Relaxed structures: Fm-3m SrSe(100) on Pm-3m RbCaF3(100)

1 cell of SrSe(100) on 1 of RbCaF3(100), with [01-1] along [010]; the film is strained by +0.4% and +0.4% in the plane and +0.1% along its normal. The learned potential PET-MAD placed the film on the substrate, for up to three pairs of terminations. DFT then relaxed up to 6 Å on each side of the interface, with the rest of the substrate held and the rest of the film rigid, and the same atoms of each slab alone.

The interface (5 Ca, 15 F, 5 Rb, 6 Se and 6 Sr atoms), relaxed in r2SCAN+rVV10:
37
Lattice="4.4376 0 0 0 4.4376 0 0 0 51.84" pbc="T T F"
F 2.217 2.223 6.748
Rb 4.436 4.436 6.967
F 2.213 0 8.987
Ca 2.214 2.217 8.95
F 4.434 2.214 8.983
F 2.22 2.222 11.182
Rb 4.432 4.434 11.214
F 2.219 0 13.398
F 0 2.219 13.398
Ca 2.219 2.219 13.398
Rb 0 0 15.617
F 2.219 2.219 15.617
F 2.219 0 17.836
F 0 2.219 17.836
Ca 2.219 2.219 17.836
Rb 0 0 20.055
F 2.219 2.219 20.055
F 2.219 0 22.273
F 0 2.219 22.273
Ca 2.219 2.219 22.273
Rb 4.415 4.431 24.448
F 2.244 2.216 24.489
F 0.065 2.207 26.358
Ca 2.268 2.207 26.702
F 2.71 4.426 27.043
Sr 3.788 4.423 29.422
Se 1.585 2.204 29.547
Sr 1.591 2.201 32.615
Se 3.807 4.42 32.574
Se 1.589 2.2 35.712
Sr 3.808 4.419 35.712
Sr 1.589 2.2 38.842
Se 3.808 4.419 38.842
Se 1.59 2.203 41.949
Sr 3.813 4.423 41.975
Sr 1.591 2.203 45.007
Se 3.809 4.423 45.088

The strained slab of Fm-3m SrSe(100) alone (6 Se and 6 Sr atoms), relaxed in r2SCAN+rVV10:
12
Lattice="4.4376 0 0 0 4.4376 0 0 0 28.8" pbc="T T F"
Se 1.599 2.189 6.59
Sr 3.818 4.407 6.67
Sr 1.598 2.187 9.702
Se 3.816 4.407 9.728
Se 1.598 2.185 12.834
Sr 3.817 4.404 12.834
Sr 1.598 2.185 15.964
Se 3.817 4.404 15.964
Se 1.599 2.188 19.071
Sr 3.822 4.409 19.097
Sr 1.599 2.189 22.129
Se 3.817 4.408 22.211

The interface (5 Ca, 15 F, 5 Rb, 6 Se and 6 Sr atoms), relaxed in r2SCAN+rVV10:
37
Lattice="4.4376 0 0 0 4.4376 0 0 0 51.84" pbc="T T F"
Ca 2.216 2.218 6.813
F 4.434 2.216 6.809
F 2.211 4.437 6.804
Rb 4.434 0 8.951
F 2.22 2.219 8.972
F 2.219 0 11.194
F 0 2.219 11.194
Ca 2.219 2.219 11.194
Rb 0 0 13.413
F 2.219 2.219 13.413
F 2.219 0 15.631
F 0 2.219 15.631
Ca 2.219 2.219 15.631
Rb 0 0 17.85
F 2.219 2.219 17.85
F 2.219 0 20.069
F 0 2.219 20.069
Ca 2.219 2.219 20.069
Rb 0.003 0.001 22.231
F 2.224 2.216 22.285
F 0.008 2.215 24.408
F 2.225 4.435 24.408
Ca 2.226 2.216 24.508
Rb 0.005 4.434 26.297
F 2.239 2.217 26.763
Sr 2.244 2.216 29.354
Se 0.026 4.435 29.457
Se 2.247 2.216 32.51
Sr 0.028 4.435 32.537
Sr 2.248 2.216 35.642
Se 0.029 4.435 35.642
Se 2.248 2.216 38.772
Sr 0.029 4.435 38.772
Se 0.03 0.001 41.879
Sr 2.253 2.221 41.905
Sr 0.031 0.001 44.937
Se 2.249 2.221 45.018
